Relaxed structures from a DFT study of Pb on Si's site at the double Shockley stacking fault (6,2) on (0001) in SiC (P63mc); 4H polytype

They can include metastable forms, forms that only their symmetry keeps from distorting, and reference structures, such as a clean host or a free molecule. Many lattices were held, and may come from another functional. Learned potentials proposed many of the starting structures, and made any amorphous part.

A periodic cell with the fault and a point defect at one site (144 C, 1 Pb and 143 Si atoms), relaxed in r2SCAN:
288
Lattice="9.2277 -5.3276 0 0 10.6552 0 -1.538 0.8879 30.1994" pbc="T T T"
Si 4.614 -2.665 0.008
Si 7.69 -2.665 0.008
Si 0 -0.001 0.008
Si 3.076 -0.001 0.008
Si 6.152 -0.001 0.008
Si 1.538 2.663 0.008
Si 4.614 2.663 0.008
Si 7.69 2.663 0.008
Si 0 5.327 0.008
Si 3.076 5.327 0.008
Si 6.152 5.327 0.008
Si 1.538 7.991 0.008
C 4.615 -2.665 1.892
C 7.691 -2.665 1.893
C 0.001 -0.001 1.892
C 3.077 -0.001 1.892
C 6.153 -0.001 1.892
C 1.539 2.663 1.893
C 4.615 2.663 1.892
C 7.69 2.663 1.892
C 0.001 5.327 1.892
C 3.077 5.327 1.892
C 6.153 5.327 1.892
C 1.539 7.991 1.892
Si 7.69 -4.441 2.522
Si 3.077 -1.777 2.522
Si 6.153 -1.777 2.522
Si 1.539 0.887 2.523
Si 4.615 0.887 2.522
Si 7.691 0.887 2.522
Si 0.001 3.551 2.522
Si 3.077 3.551 2.522
Si 6.152 3.551 2.522
Si 1.539 6.215 2.522
Si 4.615 6.215 2.522
Si 0.001 8.878 2.522
C 7.691 -4.441 4.413
C 3.077 -1.777 4.412
C 6.153 -1.777 4.413
C 1.539 0.887 4.413
C 4.615 0.887 4.412
C 7.691 0.887 4.412
C 0.001 3.551 4.413
C 3.077 3.551 4.413
C 6.152 3.551 4.412
C 1.539 6.215 4.412
C 4.615 6.214 4.412
C 0.001 8.879 4.412
Si 4.615 -2.665 5.035
Si 7.691 -2.665 5.035
Si 0.001 -0.001 5.035
Si 3.077 -0.001 5.035
Si 6.153 0 5.035
Si 1.539 2.663 5.036
Si 4.615 2.662 5.035
Si 7.69 2.663 5.035
Si 0.001 5.327 5.035
Si 3.076 5.327 5.035
Si 6.152 5.327 5.035
Si 1.539 7.991 5.035
C 7.69 -2.664 6.919
C 0 0 6.919
C 3.077 -0.001 6.92
C 6.153 0 6.918
C 1.538 2.663 6.92
C 4.614 2.662 6.918
C 7.689 2.664 6.918
C 0 5.329 6.92
C 3.075 5.328 6.918
C 6.151 5.327 6.92
C 1.539 7.992 6.918
C 4.614 7.99 6.918
Si 6.152 -3.552 7.549
Si 1.538 -0.888 7.549
Si 4.618 -0.89 7.546
Si 7.69 -0.888 7.549
Si 3.076 1.775 7.549
Si 1.538 4.44 7.549
Si 4.61 4.437 7.546
Si 7.69 4.439 7.549
Si 0 7.108 7.546
Si 0 1.775 7.551
Si 6.152 1.776 7.55
Si 3.076 7.103 7.551
C 1.54 -0.886 9.44
C 4.623 -0.894 9.433
C 7.692 -0.888 9.44
C 0 1.776 9.442
C 3.075 1.773 9.44
C 6.152 1.776 9.444
C 1.536 4.44 9.44
C 4.605 4.434 9.433
C 7.688 4.441 9.44
C 0 7.114 9.433
C 3.076 7.103 9.444
C 6.153 7.101 9.44
Si 4.618 -2.667 10.066
Si 7.69 -2.664 10.066
Si 0 0 10.066
Si 3.089 -0.008 10.051
Si 6.156 -0.002 10.066
Si 1.538 2.663 10.066
Si 4.611 2.661 10.066
Si 7.689 2.668 10.066
Si 0 5.342 10.051
Si 3.072 5.326 10.066
Si 6.139 5.32 10.051
Si 1.539 7.996 10.066
C 3.104 -0.016 11.923
C 6.125 5.311 11.923
C 0 5.359 11.923
C 7.693 -2.666 11.957
C 0 0.003 11.958
C 6.161 -0.003 11.954
C 1.536 2.662 11.958
C 4.608 2.657 11.955
C 7.688 2.672 11.955
C 3.067 5.325 11.955
C 1.541 8 11.955
C 4.621 7.984 11.954
Si 1.577 0.866 12.544
Si 0 3.596 12.544
Si 7.651 6.193 12.544
Si 3.087 -1.781 12.58
Si 6.156 -1.778 12.585
Si 4.625 0.881 12.58
Si 7.691 0.9 12.581
Si 3.072 3.549 12.586
Si 6.141 3.546 12.581
Si 1.537 6.228 12.581
Si 4.604 6.208 12.581
Si 0 8.883 12.585
C 1.751 0.765 14.387
C 0.001 3.798 14.387
C 7.477 6.092 14.387
C 6.162 -1.782 14.477
C 4.652 0.875 14.473
C 7.683 0.927 14.474
C 3.067 3.546 14.477
C 6.122 3.525 14.474
C 4.577 6.202 14.474
C 1.546 6.254 14.474
C 0.001 8.89 14.477
C 3.107 8.853 14.473
Si 4.626 -0.894 15.105
Si 7.673 -0.834 15.098
Pb 0 1.776 15.109
Si 3.133 1.763 15.098
Si 6.153 1.775 15.105
Si 4.604 4.433 15.105
Si 7.651 4.397 15.099
Si 1.556 4.494 15.099
Si 0.001 7.116 15.105
Si 3.077 7.103 15.105
Si 6.096 7.09 15.099
Si 1.578 9.725 15.098
C 6.154 -3.552 16.996
C 1.538 -0.887 16.996
C 4.615 -0.889 16.997
C 7.691 -0.89 16.996
C 3.075 1.776 16.996
C 6.153 1.775 16.999
C 1.538 4.438 16.997
C 4.614 4.439 16.997
C 7.692 4.44 16.997
C 0.001 7.104 16.997
C 3.077 7.103 16.999
C 0.001 1.775 17.264
Si 4.614 -2.663 17.628
Si 3.077 -0.001 17.627
Si 6.151 0 17.628
Si 4.616 2.664 17.628
Si 7.691 2.662 17.628
Si 0.001 5.327 17.627
Si 3.078 5.328 17.628
Si 6.152 5.327 17.627
Si 1.539 7.99 17.628
Si 7.669 -2.652 17.683
Si 1.56 2.676 17.683
Si 0.001 10.63 17.683
C 4.613 -2.662 19.518
C 3.075 0 19.517
C 6.149 0 19.518
C 4.616 2.666 19.518
C 7.692 2.661 19.518
C 0 5.325 19.517
C 3.079 5.327 19.518
C 6.154 5.328 19.517
C 1.537 7.988 19.518
C 7.671 -2.653 19.558
C 1.557 2.674 19.558
C 0 10.633 19.558
Si 4.613 0.89 20.144
Si 7.689 0.885 20.144
Si 6.155 3.551 20.144
Si 1.539 6.213 20.144
Si 4.615 6.217 20.144
Si 3.074 8.879 20.144
Si 6.141 -1.77 20.163
Si 1.541 0.886 20.158
Si 0 3.554 20.158
Si 3.087 3.558 20.163
Si 7.688 6.214 20.158
Si 0 8.866 20.163
C 3.074 -1.775 22.031
C 6.144 -1.772 22.044
C 1.539 0.887 22.041
C 4.612 0.889 22.031
C 7.689 0.886 22.031
C -0.001 3.553 22.041
C 3.083 3.556 22.044
C 6.153 3.552 22.031
C 1.538 6.214 22.031
C 4.615 6.217 22.032
C 7.688 6.214 22.041
C 0 8.87 22.044
Si 6.15 -3.55 22.667
Si 4.609 -0.885 22.668
Si 7.687 -0.888 22.667
Si -0.001 1.776 22.668
Si 3.077 1.778 22.667
Si 6.151 1.776 22.662
Si 1.54 4.44 22.667
Si 4.618 4.442 22.668
Si 7.69 4.437 22.667
Si -0.001 7.098 22.668
Si 3.075 7.104 22.662
Si 1.537 9.765 22.667
C 6.15 -3.551 24.557
C 4.611 -0.887 24.558
C 7.688 -0.888 24.557
C -0.001 1.776 24.558
C 3.076 1.776 24.557
C 6.151 1.776 24.554
C 1.538 4.44 24.557
C 4.616 4.441 24.558
C 7.689 4.438 24.557
C -0.001 7.1 24.558
C 3.075 7.103 24.555
C 1.537 9.766 24.557
Si 6.15 -1.775 25.18
Si 1.538 0.887 25.18
Si 4.613 0.888 25.18
Si 7.689 0.887 25.18
Si 0 3.552 25.18
Si 3.077 3.552 25.18
Si 6.152 3.551 25.18
Si 1.538 6.215 25.18
Si 4.614 6.216 25.18
Si 7.689 6.215 25.18
Si 0 8.877 25.179
Si 3.075 8.879 25.18
C 7.689 -4.44 27.064
C 6.151 -1.776 27.064
C 1.538 0.887 27.064
C 4.614 0.888 27.064
C 7.689 0.887 27.064
C 0 3.551 27.064
C 3.076 3.551 27.064
C 6.152 3.551 27.064
C 1.538 6.215 27.064
C 4.613 6.215 27.065
C 0 8.878 27.064
C 3.075 8.878 27.064
Si 4.614 -2.664 27.695
Si 7.689 -2.664 27.694
Si 0 -0.001 27.694
Si 3.076 -0.001 27.694
Si 6.152 0 27.695
Si 1.538 2.663 27.694
Si 4.614 2.663 27.694
Si 7.689 2.663 27.694
Si 0 5.327 27.694
Si 3.076 5.327 27.695
Si 6.152 5.327 27.694
Si 1.538 7.991 27.694
C 4.614 -2.665 29.585
C 7.69 -2.664 29.584
C 0 -0.001 29.584
C 3.076 -0.001 29.585
C 6.152 -0.001 29.585
C 1.538 2.663 29.584
C 4.614 2.663 29.585
C 7.69 2.663 29.585
C 0 5.327 29.585
C 3.076 5.327 29.585
C 6.152 5.327 29.584
C 1.538 7.991 29.585

A periodic cell with the fault and a point defect at one site (144 C, 1 Pb and 143 Si atoms), relaxed in r2SCAN:
288
Lattice="9.2277 -5.3276 0 0 10.6552 0 -1.538 0.8879 30.1994" pbc="T T T"
Si 4.614 -2.664 0.012
Si 7.69 -2.664 0.012
Si 0 -0.001 0.012
Si 3.076 -0.001 0.011
Si 6.152 0 0.012
Si 1.538 2.663 0.011
Si 4.614 2.663 0.011
Si 7.69 2.663 0.012
Si 0 5.327 0.012
Si 3.076 5.327 0.012
Si 6.152 5.327 0.012
Si 1.538 7.991 0.012
C 4.615 -2.665 1.896
C 7.691 -2.665 1.896
C 0.001 -0.001 1.896
C 3.077 -0.001 1.895
C 6.153 -0.001 1.896
C 1.539 2.663 1.895
C 4.615 2.663 1.896
C 7.691 2.663 1.896
C 0.001 5.327 1.896
C 3.077 5.327 1.896
C 6.153 5.327 1.896
C 1.539 7.991 1.896
Si 7.691 -4.441 2.526
Si 3.077 -1.777 2.526
Si 6.153 -1.777 2.526
Si 1.539 0.887 2.526
Si 4.615 0.887 2.525
Si 7.691 0.887 2.526
Si 0.001 3.551 2.526
Si 3.077 3.551 2.526
Si 6.153 3.551 2.526
Si 1.539 6.215 2.526
Si 4.615 6.215 2.526
Si 0.001 8.878 2.526
C 7.691 -4.441 4.416
C 3.077 -1.777 4.416
C 6.153 -1.777 4.416
C 1.539 0.887 4.416
C 4.615 0.887 4.415
C 7.691 0.887 4.416
C 0.001 3.551 4.416
C 3.077 3.551 4.416
C 6.153 3.551 4.416
C 1.539 6.215 4.416
C 4.615 6.215 4.416
C 0.001 8.878 4.416
Si 4.615 -2.665 5.039
Si 7.691 -2.665 5.038
Si 0.001 -0.001 5.038
Si 3.077 -0.001 5.038
Si 6.153 -0.001 5.039
Si 1.539 2.663 5.038
Si 4.615 2.663 5.038
Si 7.691 2.663 5.039
Si 0.001 5.327 5.038
Si 3.077 5.327 5.038
Si 6.153 5.327 5.039
Si 1.539 7.991 5.039
C 4.614 -2.664 6.923
C 7.69 -2.665 6.922
C 0 0 6.922
C 3.077 0 6.922
C 6.153 -0.001 6.923
C 1.539 2.663 6.922
C 4.615 2.663 6.922
C 7.69 2.663 6.923
C 0.001 5.327 6.922
C 3.076 5.327 6.922
C 6.152 5.327 6.923
C 1.539 7.991 6.923
Si 6.152 -3.552 7.553
Si 1.539 -0.887 7.551
Si 4.615 -0.889 7.553
Si 7.691 -0.889 7.551
Si 0.001 1.775 7.552
Si 3.077 1.775 7.552
Si 6.153 1.775 7.553
Si 1.539 4.439 7.553
Si 4.614 4.439 7.551
Si 7.69 4.439 7.553
Si 0.001 7.103 7.553
Si 3.077 7.103 7.553
C 6.152 -3.553 9.444
C 1.539 -0.886 9.44
C 4.615 -0.889 9.444
C 7.693 -0.89 9.44
C 0.001 1.775 9.443
C 3.076 1.775 9.443
C 6.153 1.775 9.444
C 1.539 4.439 9.443
C 4.612 4.438 9.44
C 7.69 4.439 9.444
C 0.001 7.103 9.444
C 3.076 7.103 9.444
Si 4.614 -2.665 10.069
Si 7.691 -2.665 10.066
Si 0.001 0 10.066
Si 3.076 0 10.066
Si 6.157 -0.003 10.063
Si 1.539 2.663 10.068
Si 4.614 2.663 10.066
Si 7.69 2.663 10.069
Si 0.001 5.326 10.066
Si 3.076 5.326 10.066
Si 6.149 5.325 10.063
Si 1.538 7.995 10.063
C 6.162 -0.006 11.945
C 6.143 5.322 11.945
C 1.539 8.001 11.945
C 4.615 -2.665 11.957
C 7.691 -2.667 11.951
C 0 0.001 11.952
C 3.079 0.001 11.952
C 1.539 2.663 11.954
C 4.614 2.661 11.952
C 7.691 2.663 11.956
C 0.003 5.327 11.951
C 3.075 5.327 11.952
Si 3.077 -1.772 12.58
Si 6.156 -1.779 12.58
Si 1.539 0.887 12.58
Si 4.628 0.88 12.564
Si 7.695 0.886 12.58
Si 6.149 3.548 12.58
Si 0.001 3.551 12.58
Si 3.076 3.551 12.58
Si 1.539 6.229 12.564
Si 4.611 6.213 12.58
Si 7.678 6.207 12.564
Si 0 8.883 12.58
C 4.642 0.872 14.437
C 1.539 6.246 14.437
C 7.664 6.199 14.437
C 3.08 -1.768 14.47
C 6.159 -1.783 14.469
C 1.539 0.89 14.472
C 7.699 0.885 14.469
C 0.004 3.549 14.472
C 3.074 3.55 14.472
C 6.146 3.545 14.469
C 4.606 6.213 14.469
C -0.001 8.887 14.469
Si 1.539 -0.884 15.1
Si 4.626 -0.894 15.095
Si 7.695 -0.891 15.099
Si -0.037 1.753 15.057
Si 3.115 1.753 15.057
Si 6.163 1.768 15.095
Si 4.611 4.437 15.1
Si 7.68 4.433 15.095
Si 1.539 4.483 15.058
Si 0.002 7.114 15.095
Si 3.076 7.115 15.095
Si 6.143 7.096 15.095
C -0.213 1.652 16.901
C 3.29 1.652 16.901
C 1.538 4.686 16.901
C 1.539 -0.877 16.991
C 4.645 -0.915 16.988
C 7.701 -0.895 16.991
C 6.19 1.761 16.988
C 4.604 4.433 16.991
C 7.66 4.413 16.988
C -0.007 7.142 16.988
C 3.084 7.142 16.988
C 6.115 7.089 16.988
Si 4.615 -2.665 17.619
Si 7.634 -2.678 17.613
Si 3.116 -0.043 17.613
Si 6.164 -0.007 17.62
Pb 1.539 2.664 17.622
Si 4.671 2.65 17.613
Si 7.691 2.663 17.619
Si 6.142 5.32 17.619
Si -0.016 5.382 17.613
Si 3.093 5.382 17.613
Si 1.538 8.003 17.619
Si -0.038 10.612 17.613
C 4.614 -2.664 19.513
C 7.692 -2.665 19.511
C 0.001 0.001 19.511
C 3.076 0.001 19.511
C 6.153 -0.001 19.511
C 4.612 2.663 19.511
C 7.69 2.663 19.512
C 0.001 5.325 19.51
C 3.075 5.326 19.511
C 6.151 5.326 19.511
C 1.538 7.992 19.511
C 1.538 2.663 19.777
Si 6.151 -1.776 20.142
Si 4.615 0.887 20.141
Si 7.689 0.888 20.142
Si 6.153 3.552 20.142
Si 1.538 6.216 20.141
Si 4.615 6.216 20.142
Si 7.689 6.214 20.141
Si 0 8.878 20.142
Si 3.076 8.878 20.142
Si 1.538 0.863 20.196
Si -0.021 3.563 20.197
Si 3.097 3.564 20.197
C 7.69 -4.439 22.03
C 6.15 -1.774 22.031
C 4.612 0.889 22.03
C 7.686 0.888 22.031
C 6.152 3.554 22.031
C 1.537 6.214 22.03
C 4.616 6.216 22.031
C 0.001 8.877 22.031
C 3.074 8.877 22.031
C 1.537 0.866 22.07
C -0.019 3.562 22.07
C 3.094 3.563 22.07
Si 6.152 -3.55 22.662
Si 4.611 -0.888 22.663
Si 7.678 -0.882 22.682
Si -0.003 1.774 22.676
Si 3.078 1.775 22.676
Si 6.151 1.778 22.662
Si 1.537 4.443 22.676
Si 4.624 4.446 22.681
Si 7.692 4.439 22.662
Si -0.003 7.101 22.662
Si 3.077 7.102 22.662
Si 1.537 9.755 22.681
C 6.152 -3.55 24.556
C 4.611 -0.888 24.556
C 7.682 -0.884 24.568
C -0.002 1.775 24.564
C 3.076 1.776 24.564
C 6.15 1.778 24.556
C 1.537 4.441 24.564
C 4.62 4.444 24.568
C 7.691 4.44 24.556
C -0.002 7.102 24.556
C 3.076 7.102 24.556
C 1.537 9.759 24.568
Si 6.148 -1.775 25.184
Si 1.538 0.885 25.184
Si 4.614 0.888 25.182
Si 7.687 0.89 25.184
Si -0.003 3.553 25.184
Si 3.078 3.553 25.184
Si 6.154 3.553 25.184
Si 1.537 6.216 25.182
Si 4.616 6.218 25.184
Si 7.689 6.215 25.182
Si -0.001 8.876 25.184
Si 3.076 8.876 25.184
C 3.077 -1.777 27.068
C 6.15 -1.776 27.068
C 1.538 0.887 27.068
C 4.614 0.887 27.067
C 7.689 0.889 27.068
C -0.001 3.552 27.068
C 3.076 3.552 27.068
C 6.153 3.551 27.068
C 1.538 6.216 27.067
C 4.614 6.217 27.068
C 7.689 6.215 27.067
C -0.001 8.878 27.068
Si 4.614 -2.664 27.7
Si 7.689 -2.664 27.698
Si 3.076 -0.001 27.698
Si 6.152 0 27.698
Si 1.538 2.664 27.697
Si 4.615 2.664 27.697
Si 7.69 2.664 27.7
Si -0.001 5.328 27.698
Si 3.076 5.328 27.698
Si 6.152 5.327 27.698
Si 1.538 7.991 27.698
Si -0.001 10.654 27.698
C 4.614 -2.664 29.589
C 7.69 -2.664 29.588
C 0 -0.001 29.588
C 3.077 -0.001 29.588
C 6.152 0 29.588
C 1.538 2.663 29.588
C 4.615 2.663 29.588
C 7.69 2.663 29.589
C 0 5.328 29.588
C 3.076 5.327 29.588
C 6.152 5.327 29.588
C 1.538 7.991 29.588

A periodic cell with the fault and a point defect at one site (144 C, 1 Pb and 143 Si atoms), relaxed in r2SCAN:
288
Lattice="9.2277 -5.3276 0 0 10.6552 0 -1.538 0.8879 30.1994" pbc="T T T"
Si 4.613 -2.664 0.004
Si 7.689 -2.664 0.005
Si 0 0 0.005
Si 3.075 0 0.005
Si 6.151 0 0.004
Si 1.537 2.663 0.005
Si 4.613 2.663 0.005
Si 7.689 2.664 0.004
Si 0 5.327 0.004
Si 3.075 5.327 0.004
Si 6.152 5.327 0.004
Si 1.537 7.991 0.005
C 4.614 -2.664 1.888
C 7.69 -2.664 1.889
C 0 0 1.89
C 3.076 0 1.89
C 6.151 -0.001 1.888
C 1.538 2.663 1.89
C 4.613 2.663 1.889
C 7.69 2.664 1.888
C 0 5.327 1.888
C 3.075 5.327 1.888
C 6.152 5.327 1.888
C 1.538 7.992 1.889
Si 7.69 -4.44 2.519
Si 3.076 -1.776 2.519
Si 6.152 -1.777 2.518
Si 1.538 0.888 2.521
Si 4.614 0.887 2.519
Si 7.69 0.888 2.515
Si 0 3.551 2.519
Si 3.076 3.551 2.519
Si 6.151 3.551 2.518
Si 1.538 6.216 2.518
Si 4.614 6.215 2.515
Si 0 8.879 2.519
C 7.689 -4.44 4.41
C 3.076 -1.776 4.41
C 6.152 -1.777 4.408
C 1.538 0.888 4.412
C 4.614 0.887 4.41
C 7.689 0.888 4.403
C 0 3.552 4.41
C 3.076 3.552 4.41
C 6.151 3.551 4.408
C 1.538 6.216 4.408
C 4.613 6.215 4.403
C 0 8.879 4.41
Si 7.69 -2.664 5.033
Si -0.001 -0.001 5.034
Si 3.076 0 5.034
Si 6.154 0 5.029
Si 1.537 2.664 5.034
Si 4.613 2.663 5.033
Si 7.688 2.661 5.029
Si -0.002 5.33 5.029
Si 3.077 5.33 5.029
Si 6.149 5.328 5.029
Si 1.538 7.991 5.033
Si 4.614 7.989 5.029
C 7.69 -2.664 6.919
C 3.078 -0.002 6.92
C 6.157 0 6.911
C 1.537 2.667 6.92
C 4.612 2.663 6.919
C 7.686 2.659 6.911
C -0.004 5.333 6.911
C 3.078 5.333 6.911
C 6.145 5.328 6.911
C 1.537 7.992 6.919
C 4.616 7.986 6.911
C -0.004 10.653 6.92
Si 4.626 -0.895 7.534
Si 7.693 -0.888 7.548
Si 6.149 1.773 7.548
Si 4.609 4.44 7.548
Si 7.676 4.432 7.534
Si 1.537 4.455 7.534
Si -0.003 7.107 7.549
Si 3.077 7.107 7.548
Si 6.153 7.1 7.548
Si 1.537 -0.888 7.55
Si -0.001 1.776 7.55
Si 3.075 1.776 7.55
C 1.537 -0.885 9.447
C 4.642 -0.904 9.411
C 7.698 -0.889 9.442
C 0.002 1.774 9.447
C 3.073 1.775 9.447
C 6.146 1.769 9.442
C 4.604 4.438 9.442
C 7.661 4.423 9.411
C 1.538 4.472 9.411
C -0.004 7.112 9.442
C 3.079 7.112 9.442
C 6.157 7.096 9.442
Si 3.114 -0.022 10.029
Si 1.538 2.708 10.029
Si -0.039 10.633 10.029
Si 4.625 -2.669 10.067
Si 7.693 -2.666 10.071
Si 6.162 -0.007 10.067
Si 4.61 2.662 10.071
Si 7.678 2.658 10.067
Si 0 5.34 10.067
Si 3.075 5.34 10.067
Si 6.141 5.321 10.067
Si 1.538 7.995 10.071
C 3.288 -0.123 11.872
C 1.538 2.909 11.872
C -0.212 10.532 11.872
C 7.699 -2.67 11.962
C 6.19 -0.014 11.959
C 7.659 2.637 11.959
C 4.604 2.658 11.962
C 6.114 5.314 11.959
C -0.007 5.367 11.959
C 3.084 5.366 11.959
C 1.538 8.002 11.962
C 4.644 7.965 11.959
Si 6.163 -1.783 12.591
Pb 1.538 0.888 12.598
Si 4.67 0.875 12.584
Si 7.69 0.887 12.591
Si 6.141 3.545 12.591
Si -0.017 3.606 12.584
Si 3.093 3.606 12.584
Si 1.538 6.228 12.591
Si 4.614 6.215 12.591
Si 7.634 6.202 12.584
Si -0.039 8.837 12.584
Si 3.115 8.837 12.584
C 7.692 -4.44 14.481
C 3.076 -1.775 14.482
C 6.153 -1.777 14.482
C 4.613 0.887 14.482
C 7.69 0.887 14.484
C 0.001 3.55 14.481
C 3.076 3.549 14.482
C 6.152 3.551 14.482
C 1.539 6.215 14.482
C 4.614 6.215 14.484
C 0.002 8.88 14.481
C 1.539 0.887 14.752
Si 6.152 -3.552 15.113
Si 4.615 -0.889 15.112
Si 7.689 -0.888 15.113
Si 6.153 1.776 15.113
Si 1.539 4.439 15.112
Si 4.616 4.439 15.113
Si 7.69 4.439 15.112
Si 0.001 7.102 15.113
Si 3.076 7.101 15.113
Si -0.021 1.788 15.17
Si 3.099 1.788 15.17
Si 1.539 9.741 15.17
C 6.151 -3.551 17.003
C 4.614 -0.888 17.002
C 7.688 -0.889 17.003
C -0.018 1.786 17.044
C 3.097 1.786 17.044
C 6.155 1.777 17.003
C 1.539 4.437 17.002
C 4.618 4.439 17.003
C 7.692 4.439 17.002
C 0.002 7.1 17.003
C 3.076 7.1 17.003
C 1.54 9.744 17.044
Si 7.679 -2.658 17.65
Si 3.08 -0.003 17.644
Si 6.152 0.001 17.629
Si 1.539 2.666 17.644
Si 4.627 2.669 17.65
Si 7.694 2.663 17.63
Si 0 5.324 17.629
Si 3.078 5.324 17.63
Si 6.154 5.329 17.629
Si 1.539 7.977 17.65
Si 4.613 7.99 17.629
Si -0.001 10.653 17.644
C 4.613 -2.664 19.518
C 7.683 -2.66 19.531
C 3.078 -0.002 19.527
C 6.152 0 19.518
C 1.539 2.665 19.528
C 4.622 2.667 19.531
C 7.692 2.663 19.518
C 0.001 5.325 19.518
C 3.077 5.325 19.518
C 6.154 5.328 19.518
C 1.539 7.982 19.531
C -0.001 10.653 19.527
Si 7.689 -4.439 20.149
Si 6.148 -1.774 20.149
Si 1.539 0.887 20.149
Si 4.616 0.888 20.149
Si 7.69 0.887 20.143
Si -0.002 3.552 20.149
Si 3.079 3.551 20.149
Si 6.157 3.553 20.15
Si 1.539 6.209 20.15
Si 4.614 6.215 20.143
Si 0.001 8.876 20.149
Si 3.076 8.876 20.149
C 7.689 -4.44 22.033
C 6.149 -1.775 22.034
C 1.538 0.888 22.033
C 4.614 0.888 22.033
C 7.689 0.888 22.029
C -0.001 3.552 22.033
C 3.076 3.552 22.033
C 6.154 3.553 22.034
C 1.538 6.212 22.034
C 4.613 6.215 22.029
C -0.001 8.878 22.033
C 3.076 8.878 22.033
Si 6.15 -3.551 22.662
Si 1.537 -0.889 22.662
Si 4.612 -0.888 22.664
Si 7.688 -0.888 22.662
Si -0.001 1.776 22.662
Si 3.076 1.776 22.662
Si 6.152 1.776 22.662
Si 1.537 4.438 22.664
Si 4.614 4.44 22.662
Si 7.69 4.44 22.664
Si 0 7.102 22.662
Si 3.075 7.102 22.662
C 6.151 -3.552 24.552
C 1.537 -0.888 24.553
C 4.613 -0.888 24.554
C 7.689 -0.888 24.552
C -0.001 1.776 24.553
C 3.075 1.776 24.553
C 6.151 1.776 24.552
C 1.537 4.439 24.554
C 4.613 4.44 24.553
C 7.689 4.44 24.554
C -0.001 7.103 24.553
C 3.075 7.103 24.552
Si 7.689 -4.44 25.176
Si 3.075 -1.776 25.176
Si 6.151 -1.776 25.176
Si 1.537 0.888 25.176
Si 4.613 0.888 25.176
Si 7.689 0.888 25.176
Si -0.001 3.551 25.176
Si 3.076 3.551 25.176
Si 6.151 3.552 25.176
Si 1.537 6.215 25.176
Si 4.613 6.215 25.176
Si 0 8.879 25.176
C 7.689 -4.439 27.06
C 3.075 -1.776 27.06
C 6.151 -1.776 27.06
C 1.537 0.888 27.06
C 4.613 0.888 27.06
C 7.689 0.888 27.06
C -0.001 3.552 27.06
C 3.075 3.552 27.06
C 6.151 3.552 27.06
C 1.537 6.215 27.06
C 4.613 6.216 27.06
C -0.001 8.879 27.06
Si 4.613 -2.664 27.69
Si 7.689 -2.664 27.691
Si -0.001 0 27.691
Si 3.075 0 27.69
Si 6.151 0 27.69
Si 1.537 2.664 27.691
Si 4.613 2.664 27.691
Si 7.689 2.664 27.69
Si -0.001 5.327 27.69
Si 3.075 5.328 27.69
Si 6.151 5.328 27.69
Si 1.537 7.991 27.691
C 4.613 -2.664 29.581
C 7.689 -2.664 29.581
C 0 0 29.581
C 3.075 0 29.58
C 6.151 0 29.581
C 1.537 2.663 29.581
C 4.613 2.664 29.581
C 7.689 2.664 29.581
C 0 5.327 29.58
C 3.076 5.327 29.581
C 6.152 5.328 29.581
C 1.537 7.991 29.581
